Relaxed point defects in Mn2Al3Li3O8 (R-3m)

Each is one defect in a periodic cell, named by the atoms that it adds and removes. Nearby atoms may have rearranged, and its site needn't be the most stable one. Unless it was free, the lattice is the bulk crystal's, which may come from another functional.

One interstitial H atom (Al6HLi6Mn4O16, net moment 1 μB), relaxed in r2SCAN+U with the lattice free:
33
Lattice="2.9343 5.0605 -0.4462 -0.0008 -10.1214 0.8927 0.0019 17.7473 -11.6934" pbc="T T T"
O 1.556 17.265 -10.618
O 0.003 14.84 -10.39
O 1.384 12.205 -10.171
O 0.003 9.919 -9.879
Li 1.465 14.103 -9.084
Mn 0.003 11.657 -8.796
Li 1.474 9.043 -8.638
Li 0.002 6.442 -8.441
H 0.002 3.038 -7.557
O 1.322 9.174 -6.789
O 0.002 6.541 -6.558
O 1.617 4.114 -6.343
O 0.002 1.287 -6.059
Al 1.487 10.817 -5.955
Al 0.002 8.326 -5.806
Al 1.451 5.757 -5.509
Mn 0.002 3.253 -5.413
O 1.388 7.511 -4.576
O 0.002 5.135 -4.337
O 1.55 2.45 -4.13
O 0.002 -0.004 -3.846
Li 1.464 4.268 -3.11
Li 0.002 1.793 -2.909
Li 1.474 -0.793 -2.664
Mn 0.001 -3.256 -2.266
O 1.588 1.185 -1.136
O 0.001 -1.558 -0.934
O 1.349 -3.876 -0.69
O 0.001 -6.487 -0.465
Al 1.46 -2.177 0.123
Al 0.001 -4.706 0.339
Al 1.476 -7.237 0.57
Mn 0.001 -9.769 0.735
